Relaxed structures from a DFT study of the etch step (*N)SiF3 + HF(g) + HF(g) → *NH + HF(g) + SiF4(g) (HF breaking the last Si-N back bond, with a second HF as the proton's relay; once the site has reacted with 2 HF) on amorphous Si3N4 with 4.3 F and 4.3 NH per nm²

They can include metastable forms, forms that only their symmetry keeps from distorting, and reference structures, such as a clean host or a free molecule. Many lattices were held, and may come from another functional. Learned potentials proposed many of the starting structures, and made any amorphous part.

A slab (9 F, 22 H, 41 N and 31 Si atoms), relaxed in r2SCAN+rVV10 with the first 39 atoms held:
103
Lattice="10.7284 0 0 0.5929 10.8538 0 0 0 27.5" pbc="T T F"
H 2.188 4.547 6
H 5.754 2.33 6.18
H 10.494 4.261 6.169
H 3.997 7.335 6.398
H 6.981 8.052 6.417
H 3.483 2.948 6.589
H 6.258 10.457 6.727
H 5.228 4.859 6.786
Si 1.007 4.577 6.898
H 1.956 8.568 7.009
H 10.335 1.802 7.178
N 3.734 6.919 7.282
Si 5.192 1.868 7.478
N 3.711 2.662 7.536
N 8.811 6.255 7.483
H 2.967 10.382 7.474
N 5.474 0.144 7.553
H 8.732 0.884 7.605
H 11.187 8.916 7.608
N 0.959 6.191 7.706
Si 7.428 7.49 7.714
N 8.138 0.096 7.828
Si 4.791 5.75 7.882
Si 2.231 7.385 7.867
N 10.335 8.554 8.019
N 1.193 3.546 8.275
Si 10.277 6.88 8.401
N 3.258 10.443 8.433
Si 10.619 2.415 8.501
N 6.178 6.616 8.522
Si 6.697 0.455 8.707
N 6.376 2.136 8.839
Si 2.889 3.427 8.774
Si 9.291 9.658 8.783
Si 8.696 4.95 8.914
N 7.897 8.588 8.904
N 9.094 3.269 8.985
N 3.942 4.813 9.137
N 2.371 7.853 9.543
N 0.533 1.145 9.593
Si 3.49 9.259 9.64
Si 2.25 0.788 9.657
Si 7.464 3.048 9.807
N 9.791 5.975 9.786
N 7.273 4.745 9.861
N 3.049 2.274 10.025
N 4.992 8.628 9.985
Si 6.657 8.918 10.049
Si 6.445 6.196 10.198
N 9.675 10.429 10.317
N 7.123 10.539 10.343
Si 3.946 5.076 10.826
Si 10.496 0.289 10.926
N 3.415 10.551 10.878
N 7.113 7.555 11.045
Si 1.975 7.057 11.089
N 5.04 6.268 11.226
N 2.307 5.338 11.271
N 7.682 2.53 11.426
Si 10.033 5.799 11.444
Si 8.445 10.335 11.531
Si 3.677 2.453 11.626
N 4.718 3.771 11.576
Si 4.723 7.908 11.585
N 11.113 7.114 11.709
N 10.484 4.141 11.776
N 0.991 9.807 11.796
N 3.068 7.961 12.114
N 4.742 1.256 12.235
N 10.144 1.406 12.168
Si 9.302 2.868 12.194
Si 1.402 4.245 12.313
Si 4.499 10.628 12.254
N 8.972 8.874 12.427
Si 6.447 1.763 12.502
H 5.073 4.067 12.482
N 8.741 6.037 12.543
Si 7.94 7.515 12.508
Si 10.662 8.597 12.493
N 5.457 9.213 12.461
N 2.294 2.801 12.603
N 7.357 0.396 12.885
Si 2.199 9.264 12.901
H 10.443 1.101 13.087
H 8.722 5.449 13.368
H 5.785 9.095 13.413
H 2.52 2.797 13.596
N 3.33 10.381 13.615
F 6.272 2.77 13.725
F 8.931 3.195 13.713
F 1.339 4.928 13.765
F 7.044 7.534 13.834
H 7.898 10.76 13.769
N 0.935 8.679 13.929
H 1.046 7.896 14.562
H 4.066 9.057 14.678
F 0.836 1.093 14.825
Si 2.28 0.47 14.943
F 3.279 1.672 15.142
F 4.524 8.412 15.216
F 6.365 10.171 15.283
H 5.858 9.417 15.53
F 2.887 10.48 16.266

A slab (9 F, 22 H, 41 N and 31 Si atoms), relaxed in r2SCAN+rVV10 with the first 39 atoms held:
103
Lattice="10.7284 0 0 0.5929 10.8538 0 0 0 27.5" pbc="T T F"
H 2.188 4.547 6
H 5.754 2.33 6.18
H 10.494 4.261 6.169
H 3.997 7.335 6.398
H 6.981 8.052 6.417
H 3.483 2.948 6.589
H 6.258 10.457 6.727
H 5.228 4.859 6.786
Si 1.007 4.577 6.898
H 1.956 8.568 7.009
H 10.335 1.802 7.178
N 3.734 6.919 7.282
Si 5.192 1.868 7.478
N 3.711 2.662 7.536
N 8.811 6.255 7.483
H 2.967 10.382 7.474
N 5.474 0.144 7.553
H 8.732 0.884 7.605
H 11.187 8.916 7.608
N 0.959 6.191 7.706
Si 7.428 7.49 7.714
N 8.138 0.096 7.828
Si 4.791 5.75 7.882
Si 2.231 7.385 7.867
N 10.335 8.554 8.019
N 1.193 3.546 8.275
Si 10.277 6.88 8.401
N 3.258 10.443 8.433
Si 10.619 2.415 8.501
N 6.178 6.616 8.522
Si 6.697 0.455 8.707
N 6.376 2.136 8.839
Si 2.889 3.427 8.774
Si 9.291 9.658 8.783
Si 8.696 4.95 8.914
N 7.897 8.588 8.904
N 9.094 3.269 8.985
N 3.942 4.813 9.137
N 2.371 7.853 9.543
N 0.532 1.142 9.598
Si 3.485 9.257 9.64
Si 2.246 0.791 9.654
Si 7.463 3.05 9.803
N 9.788 5.973 9.782
N 7.271 4.746 9.856
N 3.061 2.268 10.012
N 4.99 8.635 9.994
Si 6.659 8.914 10.05
Si 6.446 6.195 10.197
N 9.676 10.417 10.322
N 7.119 10.538 10.352
Si 3.94 5.074 10.826
Si 10.484 0.295 10.938
N 3.408 10.554 10.884
N 7.115 7.551 11.044
Si 1.972 7.055 11.087
N 5.039 6.266 11.222
N 2.301 5.337 11.263
N 7.669 2.544 11.424
Si 10.029 5.802 11.441
Si 8.442 10.323 11.54
Si 3.654 2.456 11.626
N 4.7 3.772 11.592
Si 4.717 7.9 11.585
N 11.107 7.122 11.686
N 10.473 4.145 11.772
N 0.997 9.826 11.829
N 3.064 7.959 12.119
N 4.735 1.26 12.22
N 10.087 1.399 12.177
Si 9.285 2.878 12.193
Si 4.534 10.619 12.206
Si 1.392 4.242 12.305
N 8.975 8.872 12.432
Si 6.437 1.77 12.492
H 5.031 4.07 12.507
N 8.744 6.041 12.544
Si 7.938 7.515 12.513
Si 10.66 8.591 12.496
N 5.461 9.195 12.471
N 2.25 2.78 12.559
N 7.282 0.358 12.877
Si 2.179 9.243 12.932
H 10.62 1.215 13.028
H 8.727 5.451 13.367
H 5.761 9.054 13.433
H 2.354 2.662 13.568
F 6.275 2.749 13.735
F 8.905 3.219 13.706
N 3.402 10.306 13.685
H 7.642 0.139 13.795
F 1.334 4.93 13.751
F 7.039 7.526 13.83
N 0.924 8.623 13.929
H 3.997 9.615 14.174
F 0.913 0.845 14.487
H 1.031 7.829 14.549
Si 2.388 0.53 15.156
F 2.717 2.102 15.253
F 5.016 8.682 15.45
F 3.982 0.226 15.668
H 4.971 9.556 15.826
F 2.386 10.572 16.382

A slab (9 F, 22 H, 41 N and 31 Si atoms), relaxed in r2SCAN+rVV10 with the first 39 atoms held:
103
Lattice="10.7284 0 0 0.5929 10.8538 0 0 0 27.5" pbc="T T F"
H 2.188 4.547 6
H 5.754 2.33 6.18
H 10.494 4.261 6.169
H 3.997 7.335 6.398
H 6.981 8.052 6.417
H 3.483 2.948 6.589
H 6.258 10.457 6.727
H 5.228 4.859 6.786
Si 1.007 4.577 6.898
H 1.956 8.568 7.009
H 10.335 1.802 7.178
N 3.734 6.919 7.282
Si 5.192 1.868 7.478
N 3.711 2.662 7.536
N 8.811 6.255 7.483
H 2.967 10.382 7.474
N 5.474 0.144 7.553
H 8.732 0.884 7.605
H 11.187 8.916 7.608
N 0.959 6.191 7.706
Si 7.428 7.49 7.714
N 8.138 0.096 7.828
Si 4.791 5.75 7.882
Si 2.231 7.385 7.867
N 10.335 8.554 8.019
N 1.193 3.546 8.275
Si 10.277 6.88 8.401
N 3.258 10.443 8.433
Si 10.619 2.415 8.501
N 6.178 6.616 8.522
Si 6.697 0.455 8.707
N 6.376 2.136 8.839
Si 2.889 3.427 8.774
Si 9.291 9.658 8.783
Si 8.696 4.95 8.914
N 7.897 8.588 8.904
N 9.094 3.269 8.985
N 3.942 4.813 9.137
N 2.371 7.853 9.543
N 0.53 1.137 9.587
Si 3.484 9.259 9.643
Si 2.243 0.792 9.652
Si 7.463 3.051 9.804
N 9.789 5.969 9.781
N 7.271 4.747 9.859
N 3.037 2.28 10.032
N 4.991 8.643 10.001
Si 6.66 8.918 10.048
Si 6.445 6.198 10.198
N 9.689 10.407 10.321
N 7.132 10.536 10.345
Si 3.945 5.08 10.825
Si 10.498 0.287 10.936
N 3.398 10.558 10.88
N 7.11 7.558 11.048
Si 1.976 7.059 11.091
N 5.039 6.273 11.224
N 2.31 5.34 11.272
N 7.679 2.538 11.421
Si 10.037 5.798 11.439
Si 8.456 10.321 11.534
Si 3.683 2.461 11.625
N 4.722 3.779 11.575
Si 4.721 7.909 11.594
N 11.108 7.12 11.679
N 10.493 4.144 11.779
N 0.991 9.822 11.848
N 10.135 1.42 12.148
N 3.067 7.965 12.124
N 4.761 1.252 12.184
Si 9.301 2.875 12.188
Si 4.515 10.634 12.213
Si 1.407 4.249 12.324
N 8.973 8.865 12.436
Si 6.457 1.758 12.486
H 5.084 4.074 12.478
N 8.746 6.035 12.539
Si 7.939 7.509 12.512
Si 10.662 8.581 12.503
N 5.438 9.208 12.49
N 2.319 2.81 12.637
N 7.361 0.39 12.874
Si 2.18 9.244 12.951
H 10.476 1.13 13.063
H 8.729 5.443 13.361
H 5.775 9.117 13.444
H 2.59 2.901 13.62
F 6.262 2.739 13.727
F 8.917 3.208 13.701
N 3.35 10.403 13.657
F 1.35 4.962 13.759
F 7.028 7.519 13.828
H 7.956 10.793 13.779
N 0.933 8.576 13.932
H 3.946 9.851 14.288
F 0.635 0.553 14.471
H 1.053 7.746 14.5
Si 2.14 0.82 15.025
F 3.738 1.329 14.984
F 6.063 10.386 15.14
H 4.939 0.312 15.236
F 1.735 2.306 15.494
F 2.814 10.699 16.27

A slab (9 F, 22 H, 41 N and 31 Si atoms), relaxed in r2SCAN+rVV10 with the first 39 atoms held:
103
Lattice="10.7284 0 0 0.5929 10.8538 0 0 0 27.5" pbc="T T F"
H 2.188 4.547 6
H 5.754 2.33 6.18
H 10.494 4.261 6.169
H 3.997 7.335 6.398
H 6.981 8.052 6.417
H 3.483 2.948 6.589
H 6.258 10.457 6.727
H 5.228 4.859 6.786
Si 1.007 4.577 6.898
H 1.956 8.568 7.009
H 10.335 1.802 7.178
N 3.734 6.919 7.282
Si 5.192 1.868 7.478
N 3.711 2.662 7.536
N 8.811 6.255 7.483
H 2.967 10.382 7.474
N 5.474 0.144 7.553
H 8.732 0.884 7.605
H 11.187 8.916 7.608
N 0.959 6.191 7.706
Si 7.428 7.49 7.714
N 8.138 0.096 7.828
Si 4.791 5.75 7.882
Si 2.231 7.385 7.867
N 10.335 8.554 8.019
N 1.193 3.546 8.275
Si 10.277 6.88 8.401
N 3.258 10.443 8.433
Si 10.619 2.415 8.501
N 6.178 6.616 8.522
Si 6.697 0.455 8.707
N 6.376 2.136 8.839
Si 2.889 3.427 8.774
Si 9.291 9.658 8.783
Si 8.696 4.95 8.914
N 7.897 8.588 8.904
N 9.094 3.269 8.985
N 3.942 4.813 9.137
N 2.371 7.853 9.543
Si 2.265 0.79 9.646
N 0.542 1.165 9.61
Si 3.483 9.262 9.646
Si 7.464 3.052 9.8
N 9.792 5.971 9.788
N 7.269 4.747 9.86
N 3.106 2.249 9.985
N 4.988 8.639 10.01
Si 6.653 8.911 10.046
Si 6.436 6.199 10.202
N 9.674 10.447 10.315
N 7.12 10.532 10.342
Si 3.924 5.091 10.828
Si 10.503 0.296 10.928
N 3.405 10.553 10.868
N 7.116 7.553 11.041
Si 1.964 7.077 11.105
N 5.028 6.279 11.229
N 2.291 5.354 11.276
N 7.673 2.551 11.431
Si 10.02 5.807 11.451
Si 8.442 10.322 11.516
Si 3.647 2.441 11.622
N 4.635 3.795 11.646
Si 4.697 7.921 11.607
N 11.099 7.119 11.718
N 10.467 4.154 11.809
N 0.974 9.809 11.793
N 3.044 7.982 12.132
N 4.757 1.253 12.181
N 10.193 1.432 12.192
Si 9.301 2.883 12.204
Si 1.403 4.261 12.329
Si 4.482 10.633 12.257
N 8.963 8.878 12.429
Si 6.439 1.753 12.457
N 2.232 2.785 12.537
N 8.724 6.044 12.546
Si 7.923 7.523 12.513
Si 10.66 8.603 12.498
N 5.45 9.206 12.509
H 4.945 4.093 12.566
H 1.604 2.016 12.766
N 7.39 0.416 12.868
Si 2.192 9.332 12.934
H 10.108 0.957 13.087
H 8.719 5.465 13.375
H 5.602 9.063 13.505
N 3.262 10.543 13.497
F 8.891 3.169 13.724
H 7.887 10.751 13.731
F 6.236 2.686 13.766
F 1.34 4.974 13.77
F 7.041 7.532 13.851
N 0.915 8.709 13.939
H 3.543 10.537 14.472
H 1.035 7.924 14.567
H 5.323 1.508 14.926
F 0.777 2.206 15.046
F 5.152 0.631 15.196
F 3.253 2.873 15.424
Si 1.977 2.223 16.048
F 2.307 0.75 16.459
F 1.564 3.03 17.317

A slab (9 F, 22 H, 41 N and 31 Si atoms), relaxed in r2SCAN+rVV10 with the first 39 atoms held:
103
Lattice="10.7284 0 0 0.5929 10.8538 0 0 0 27.5" pbc="T T F"
H 2.188 4.547 6
H 5.754 2.33 6.18
H 10.494 4.261 6.169
H 3.997 7.335 6.398
H 6.981 8.052 6.417
H 3.483 2.948 6.589
H 6.258 10.457 6.727
H 5.228 4.859 6.786
Si 1.007 4.577 6.898
H 1.956 8.568 7.009
H 10.335 1.802 7.178
N 3.734 6.919 7.282
Si 5.192 1.868 7.478
N 3.711 2.662 7.536
N 8.811 6.255 7.483
H 2.967 10.382 7.474
N 5.474 0.144 7.553
H 8.732 0.884 7.605
H 11.187 8.916 7.608
N 0.959 6.191 7.706
Si 7.428 7.49 7.714
N 8.138 0.096 7.828
Si 4.791 5.75 7.882
Si 2.231 7.385 7.867
N 10.335 8.554 8.019
N 1.193 3.546 8.275
Si 10.277 6.88 8.401
N 3.258 10.443 8.433
Si 10.619 2.415 8.501
N 6.178 6.616 8.522
Si 6.697 0.455 8.707
N 6.376 2.136 8.839
Si 2.889 3.427 8.774
Si 9.291 9.658 8.783
Si 8.696 4.95 8.914
N 7.897 8.588 8.904
N 9.094 3.269 8.985
N 3.942 4.813 9.137
N 2.371 7.853 9.543
Si 2.261 0.789 9.647
N 0.539 1.164 9.61
Si 3.488 9.259 9.639
Si 7.464 3.051 9.806
N 9.791 5.973 9.788
N 7.267 4.748 9.854
N 3.097 2.249 9.991
N 4.989 8.636 10.01
Si 6.656 8.909 10.048
Si 6.438 6.199 10.202
N 9.668 10.44 10.317
N 7.113 10.532 10.349
Si 3.927 5.085 10.829
Si 10.486 0.308 10.927
N 3.406 10.546 10.867
N 7.111 7.553 11.048
Si 1.972 7.063 11.091
N 5.028 6.274 11.226
N 2.293 5.35 11.267
N 7.675 2.561 11.432
Si 10.021 5.797 11.451
Si 8.429 10.322 11.528
Si 3.638 2.44 11.632
Si 4.706 7.913 11.607
N 4.624 3.792 11.656
N 11.111 7.111 11.711
N 10.476 4.15 11.805
N 0.975 9.813 11.785
N 3.044 7.976 12.124
N 4.753 1.252 12.188
N 10.186 1.427 12.2
Si 9.3 2.882 12.205
Si 4.505 10.628 12.235
Si 1.407 4.267 12.337
Si 10.654 8.594 12.444
N 8.973 8.869 12.414
Si 6.44 1.769 12.492
N 8.732 6.045 12.547
Si 7.924 7.521 12.52
N 5.428 9.194 12.523
N 2.218 2.776 12.551
H 4.963 4.081 12.569
H 1.526 2.036 12.68
N 7.337 0.383 12.867
Si 2.211 9.322 12.885
H 10.076 0.951 13.102
H 8.715 5.459 13.373
H 5.537 9.03 13.524
N 3.277 10.516 13.519
F 6.267 2.744 13.737
F 8.903 3.171 13.724
H 7.676 0.126 13.786
F 1.346 5.017 13.751
F 7.046 7.533 13.849
N 0.917 8.716 13.93
H 1.053 7.907 14.529
H 10.884 9.933 14.555
F 10.358 10.764 14.712
Si 2.668 0.387 15.028
F 4.043 1.09 15.312
F 1.514 1.421 15.253
F 4.607 8.15 15.315
H 4.073 8.681 15.863
F 3.071 10.142 16.172

A slab (9 F, 22 H, 41 N and 31 Si atoms), relaxed in r2SCAN+rVV10 with the first 39 atoms held:
103
Lattice="10.7284 0 0 0.5929 10.8538 0 0 0 27.5" pbc="T T F"
H 2.188 4.547 6
H 5.754 2.33 6.18
H 10.494 4.261 6.169
H 3.997 7.335 6.398
H 6.981 8.052 6.417
H 3.483 2.948 6.589
H 6.258 10.457 6.727
H 5.228 4.859 6.786
Si 1.007 4.577 6.898
H 1.956 8.568 7.009
H 10.335 1.802 7.178
N 3.734 6.919 7.282
Si 5.192 1.868 7.478
N 3.711 2.662 7.536
N 8.811 6.255 7.483
H 2.967 10.382 7.474
N 5.474 0.144 7.553
H 8.732 0.884 7.605
H 11.187 8.916 7.608
N 0.959 6.191 7.706
Si 7.428 7.49 7.714
N 8.138 0.096 7.828
Si 4.791 5.75 7.882
Si 2.231 7.385 7.867
N 10.335 8.554 8.019
N 1.193 3.546 8.275
Si 10.277 6.88 8.401
N 3.258 10.443 8.433
Si 10.619 2.415 8.501
N 6.178 6.616 8.522
Si 6.697 0.455 8.707
N 6.376 2.136 8.839
Si 2.889 3.427 8.774
Si 9.291 9.658 8.783
Si 8.696 4.95 8.914
N 7.897 8.588 8.904
N 9.094 3.269 8.985
N 3.942 4.813 9.137
N 2.371 7.853 9.543
Si 2.267 0.79 9.645
N 0.544 1.165 9.608
Si 3.487 9.262 9.645
Si 7.466 3.049 9.803
N 9.793 5.973 9.789
N 7.269 4.746 9.861
N 3.101 2.252 9.992
N 4.989 8.635 10.012
Si 6.654 8.908 10.047
Si 6.437 6.2 10.204
N 7.113 10.531 10.343
N 9.667 10.458 10.313
Si 3.927 5.091 10.828
Si 10.503 0.291 10.92
N 3.417 10.556 10.863
N 7.114 7.554 11.046
Si 1.958 7.083 11.098
N 5.028 6.277 11.229
N 2.291 5.358 11.276
N 7.683 2.539 11.427
Si 10.014 5.812 11.453
Si 8.433 10.336 11.518
Si 3.648 2.438 11.63
N 4.626 3.795 11.649
Si 4.7 7.917 11.613
N 11.1 7.118 11.731
N 10.467 4.153 11.803
N 0.986 9.793 11.756
N 3.042 7.98 12.123
N 4.754 1.253 12.203
N 10.21 1.426 12.194
Si 9.3 2.871 12.202
Si 4.494 10.629 12.249
Si 1.399 4.251 12.292
N 8.963 8.887 12.417
Si 6.439 1.775 12.495
N 2.223 2.782 12.546
N 8.723 6.049 12.548
Si 7.922 7.531 12.52
Si 10.655 8.615 12.493
N 5.434 9.2 12.526
H 4.973 4.083 12.559
H 1.552 2.033 12.717
N 7.385 0.423 12.877
Si 2.197 9.32 12.911
H 10.116 0.951 13.089
H 8.705 5.468 13.377
H 5.486 9.014 13.528
N 3.276 10.513 13.518
F 6.263 2.771 13.725
F 8.916 3.159 13.725
H 7.927 10.764 13.747
F 1.323 4.975 13.76
F 7.061 7.551 13.859
N 0.908 8.767 13.929
H 0.999 8.09 14.674
H 2.006 5.854 14.875
F 4.426 7.764 14.911
Si 2.546 0.337 15.048
F 1.302 1.305 15.145
H 3.671 7.28 15.199
F 3.839 1.17 15.377
F 2.307 6.46 15.54
F 2.938 10.119 16.179

A slab (9 F, 22 H, 41 N and 31 Si atoms), relaxed in r2SCAN+rVV10 with the first 39 atoms held:
103
Lattice="10.7284 0 0 0.5929 10.8538 0 0 0 27.5" pbc="T T F"
H 2.188 4.547 6
H 5.754 2.33 6.18
H 10.494 4.261 6.169
H 3.997 7.335 6.398
H 6.981 8.052 6.417
H 3.483 2.948 6.589
H 6.258 10.457 6.727
H 5.228 4.859 6.786
Si 1.007 4.577 6.898
H 1.956 8.568 7.009
H 10.335 1.802 7.178
N 3.734 6.919 7.282
Si 5.192 1.868 7.478
N 3.711 2.662 7.536
N 8.811 6.255 7.483
H 2.967 10.382 7.474
N 5.474 0.144 7.553
H 8.732 0.884 7.605
H 11.187 8.916 7.608
N 0.959 6.191 7.706
Si 7.428 7.49 7.714
N 8.138 0.096 7.828
Si 4.791 5.75 7.882
Si 2.231 7.385 7.867
N 10.335 8.554 8.019
N 1.193 3.546 8.275
Si 10.277 6.88 8.401
N 3.258 10.443 8.433
Si 10.619 2.415 8.501
N 6.178 6.616 8.522
Si 6.697 0.455 8.707
N 6.376 2.136 8.839
Si 2.889 3.427 8.774
Si 9.291 9.658 8.783
Si 8.696 4.95 8.914
N 7.897 8.588 8.904
N 9.094 3.269 8.985
N 3.942 4.813 9.137
N 2.371 7.853 9.543
N 0.529 1.145 9.602
Si 3.493 9.257 9.64
Si 2.249 0.783 9.655
Si 7.471 3.051 9.795
N 9.794 5.969 9.786
N 7.269 4.744 9.854
N 3.043 2.275 10.022
N 4.994 8.62 9.993
Si 6.656 8.902 10.053
Si 6.446 6.197 10.202
N 9.654 10.442 10.323
N 7.107 10.528 10.364
Si 3.947 5.078 10.827
Si 10.483 0.282 10.928
N 3.427 10.549 10.858
N 7.134 7.545 11.041
Si 1.972 7.065 11.092
N 5.042 6.269 11.23
N 2.309 5.342 11.272
N 7.699 2.543 11.417
Si 10.033 5.804 11.448
Si 8.425 10.311 11.539
Si 3.666 2.446 11.623
N 4.706 3.77 11.591
Si 4.701 7.906 11.595
N 11.111 7.115 11.712
N 10.492 4.144 11.786
N 0.998 9.807 11.784
N 3.053 7.971 12.109
N 4.759 1.248 12.187
N 10.083 1.38 12.202
Si 9.303 2.886 12.19
Si 4.502 10.616 12.241
Si 1.413 4.256 12.321
N 8.98 8.877 12.432
Si 6.427 1.794 12.453
H 5.028 4.075 12.507
N 8.741 6.037 12.545
Si 7.936 7.517 12.521
Si 10.675 8.603 12.496
N 5.442 9.185 12.49
N 2.277 2.789 12.601
N 7.273 0.367 12.925
Si 2.213 9.291 12.917
H 10.751 1.283 12.965
H 8.743 5.467 13.383
H 5.559 9.038 13.492
N 3.3 10.485 13.524
H 8.036 0.534 13.581
H 2.48 2.737 13.598
F 6.288 2.773 13.701
F 8.917 3.205 13.71
F 1.349 4.93 13.775
F 7.048 7.523 13.844
N 0.943 8.693 13.929
H 6.874 10.602 14.123
H 1.072 7.912 14.561
F 6.236 10.428 14.837
Si 2.586 0.35 15.024
F 3.498 1.629 15.134
F 4.068 7.861 15.076
F 1.115 0.843 15.311
H 4.157 8.55 15.696
F 3.56 10.243 16.227

A slab (9 F, 22 H, 41 N and 31 Si atoms), relaxed in r2SCAN+rVV10 with the first 39 atoms held:
103
Lattice="10.7284 0 0 0.5929 10.8538 0 0 0 27.5" pbc="T T F"
H 2.188 4.547 6
H 5.754 2.33 6.18
H 10.494 4.261 6.169
H 3.997 7.335 6.398
H 6.981 8.052 6.417
H 3.483 2.948 6.589
H 6.258 10.457 6.727
H 5.228 4.859 6.786
Si 1.007 4.577 6.898
H 1.956 8.568 7.009
H 10.335 1.802 7.178
N 3.734 6.919 7.282
Si 5.192 1.868 7.478
N 3.711 2.662 7.536
N 8.811 6.255 7.483
H 2.967 10.382 7.474
N 5.474 0.144 7.553
H 8.732 0.884 7.605
H 11.187 8.916 7.608
N 0.959 6.191 7.706
Si 7.428 7.49 7.714
N 8.138 0.096 7.828
Si 4.791 5.75 7.882
Si 2.231 7.385 7.867
N 10.335 8.554 8.019
N 1.193 3.546 8.275
Si 10.277 6.88 8.401
N 3.258 10.443 8.433
Si 10.619 2.415 8.501
N 6.178 6.616 8.522
Si 6.697 0.455 8.707
N 6.376 2.136 8.839
Si 2.889 3.427 8.774
Si 9.291 9.658 8.783
Si 8.696 4.95 8.914
N 7.897 8.588 8.904
N 9.094 3.269 8.985
N 3.942 4.813 9.137
N 2.371 7.853 9.543
N 0.53 1.141 9.593
Si 3.491 9.259 9.643
Si 2.247 0.787 9.654
Si 7.464 3.052 9.803
N 9.792 5.973 9.786
N 7.272 4.748 9.86
N 3.041 2.277 10.027
N 4.996 8.635 10.007
Si 6.66 8.914 10.051
Si 6.446 6.201 10.202
N 9.673 10.422 10.319
N 7.122 10.536 10.353
Si 3.946 5.079 10.826
Si 10.494 0.279 10.928
N 3.417 10.552 10.864
Si 1.971 7.059 11.087
N 7.119 7.559 11.052
N 5.041 6.271 11.229
N 2.306 5.338 11.27
N 7.682 2.536 11.423
Si 10.028 5.8 11.448
Si 8.446 10.315 11.537
Si 3.671 2.454 11.626
N 4.713 3.773 11.582
Si 4.711 7.909 11.601
N 11.112 7.108 11.717
N 10.482 4.141 11.783
N 0.994 9.801 11.8
N 3.057 7.963 12.103
N 4.744 1.253 12.216
N 10.121 1.393 12.176
Si 9.297 2.867 12.193
Si 4.49 10.625 12.244
Si 1.402 4.252 12.316
N 8.983 8.871 12.441
Si 6.44 1.757 12.483
H 5.063 4.073 12.489
N 8.734 6.037 12.544
Si 7.936 7.52 12.523
Si 10.672 8.594 12.499
N 5.427 9.196 12.519
N 2.29 2.803 12.612
N 7.318 0.37 12.874
Si 2.213 9.264 12.911
H 10.602 1.187 13.045
H 8.714 5.447 13.366
H 5.52 9.018 13.517
N 3.287 10.462 13.544
H 2.519 2.802 13.605
F 6.28 2.74 13.731
F 8.925 3.191 13.714
H 7.55 0.05 13.801
F 1.336 4.931 13.771
F 7.058 7.534 13.857
N 0.947 8.674 13.94
H 1.082 7.865 14.535
F 4.158 7.625 14.846
Si 2.348 0.425 14.942
F 0.915 1.082 14.983
F 3.388 1.58 15.212
H 4.191 7.674 15.786
F 2.98 10.372 16.258
H 3.591 9.042 17.117
F 3.988 8.219 17.327

A slab (7 F, 20 H, 41 N and 31 Si atoms), relaxed in r2SCAN+rVV10 with the first 39 atoms held:
99
Lattice="10.7284 0 0 0.5929 10.8538 0 0 0 27.5" pbc="T T F"
H 2.188 4.547 6
H 5.754 2.33 6.18
H 10.494 4.261 6.169
H 3.997 7.335 6.398
H 6.981 8.052 6.417
H 3.483 2.948 6.589
H 6.258 10.457 6.727
H 5.228 4.859 6.786
Si 1.007 4.577 6.898
H 1.956 8.568 7.009
H 10.335 1.802 7.178
N 3.734 6.919 7.282
Si 5.192 1.868 7.478
N 3.711 2.662 7.536
N 8.811 6.255 7.483
H 2.967 10.382 7.474
N 5.474 0.144 7.553
H 8.732 0.884 7.605
H 11.187 8.916 7.608
N 0.959 6.191 7.706
Si 7.428 7.49 7.714
N 8.138 0.096 7.828
Si 4.791 5.75 7.882
Si 2.231 7.385 7.867
N 10.335 8.554 8.019
N 1.193 3.546 8.275
Si 10.277 6.88 8.401
N 3.258 10.443 8.433
Si 10.619 2.415 8.501
N 6.178 6.616 8.522
Si 6.697 0.455 8.707
N 6.376 2.136 8.839
Si 2.889 3.427 8.774
Si 9.291 9.658 8.783
Si 8.696 4.95 8.914
N 7.897 8.588 8.904
N 9.094 3.269 8.985
N 3.942 4.813 9.137
N 2.371 7.853 9.543
Si 2.265 0.791 9.644
N 0.541 1.162 9.607
Si 3.484 9.261 9.642
Si 7.466 3.049 9.803
N 9.79 5.973 9.788
N 7.269 4.746 9.859
N 3.101 2.251 9.991
N 4.989 8.639 10.006
Si 6.654 8.911 10.044
Si 6.437 6.198 10.202
N 9.667 10.449 10.316
N 7.114 10.533 10.344
Si 3.919 5.09 10.829
Si 10.499 0.293 10.922
N 3.411 10.554 10.864
N 7.109 7.556 11.047
Si 1.959 7.076 11.098
N 5.028 6.274 11.225
N 2.286 5.359 11.266
N 7.679 2.544 11.428
Si 10.018 5.809 11.453
Si 8.431 10.334 11.521
Si 3.631 2.443 11.636
Si 4.703 7.915 11.599
N 4.613 3.797 11.661
N 11.096 7.125 11.716
N 10.467 4.157 11.81
N 0.98 9.804 11.777
N 3.049 7.979 12.123
N 4.745 1.256 12.204
N 10.203 1.43 12.19
Si 9.3 2.881 12.204
Si 4.486 10.633 12.247
Si 1.402 4.275 12.336
N 8.961 8.887 12.43
Si 6.432 1.78 12.491
N 2.201 2.776 12.541
Si 7.923 7.529 12.517
Si 10.655 8.608 12.494
N 5.432 9.203 12.514
H 1.495 2.041 12.623
H 4.948 4.087 12.575
N 8.724 6.051 12.55
N 7.371 0.421 12.873
Si 2.195 9.309 12.911
H 10.133 0.966 13.092
H 8.723 5.475 13.383
H 5.566 9.046 13.51
N 3.281 10.495 13.529
F 6.26 2.765 13.731
F 8.909 3.154 13.727
F 1.351 5.016 13.754
H 7.965 10.792 13.761
F 7.037 7.546 13.851
N 0.918 8.727 13.93
H 1.025 7.977 14.601
Si 2.461 0.408 15.006
F 1.106 1.215 15.053
F 3.647 1.397 15.297
F 2.992 10.233 16.196
